Relaxed point defects in Zr2TiN3 (I4/mmm)

Each is one defect in a periodic cell, named by the atoms that it adds and removes. Nearby atoms may have rearranged, and its site needn't be the most stable one. Unless it was free, the lattice is the bulk crystal's, which may come from another functional.

O in place of one N atom (N26OTi9Zr18), relaxed in r2SCAN:
54
Lattice="-4.7666 -4.7666 -6.7392 -4.7666 4.7666 -6.7392 4.7666 4.7666 -6.7392" pbc="T T T"
Zr -4.767 1.592 -15.65
Zr -1.592 1.592 -15.674
N -3.182 3.182 -15.661
Zr -1.592 4.767 -15.65
N -4.767 1.614 -13.478
N -1.57 1.57 -13.478
Ti -3.061 3.061 -13.478
N -1.614 4.767 -13.478
N -6.355 0 -11.272
N -3.178 0 -11.272
N 0 0 -11.252
Zr -4.767 1.592 -11.307
Zr -1.592 1.592 -11.283
N -3.182 3.182 -11.296
N 0 3.178 -11.272
Zr -1.592 4.767 -11.307
N 0 6.355 -11.272
Zr 0 0 -8.955
Zr -3.175 -3.175 -8.935
N -4.767 -1.589 -8.946
N -1.584 -1.584 -8.922
Zr -3.174 0 -8.911
N -4.767 1.589 -8.946
N -1.584 1.584 -8.922
N 1.584 1.584 -8.922
Zr -3.175 3.175 -8.935
Zr 0 3.174 -8.911
Zr 3.175 3.175 -8.935
N -1.589 4.767 -8.946
N 1.589 4.767 -8.946
N -3.196 -3.196 -6.739
Ti -1.706 -1.706 -6.739
Ti -4.767 -1.565 -6.739
N -3.152 0 -6.739
O 0 0 -6.739
Ti -4.767 1.565 -6.739
Ti -1.706 1.706 -6.739
Ti 1.706 1.706 -6.739
N -3.196 3.196 -6.739
N 0 3.152 -6.739
N 3.196 3.196 -6.739
Ti -1.565 4.767 -6.739
Ti 1.565 4.767 -6.739
N -1.584 -1.584 -4.557
Zr -3.174 0 -4.568
N -1.584 1.584 -4.557
N 1.584 1.584 -4.557
Zr 0 3.174 -4.568
Zr -3.175 -3.175 -4.543
Zr 0 0 -4.524
Zr -3.175 3.175 -4.543
Zr 3.175 3.175 -4.543
N 0 0 -2.227
Ti 0 0 0
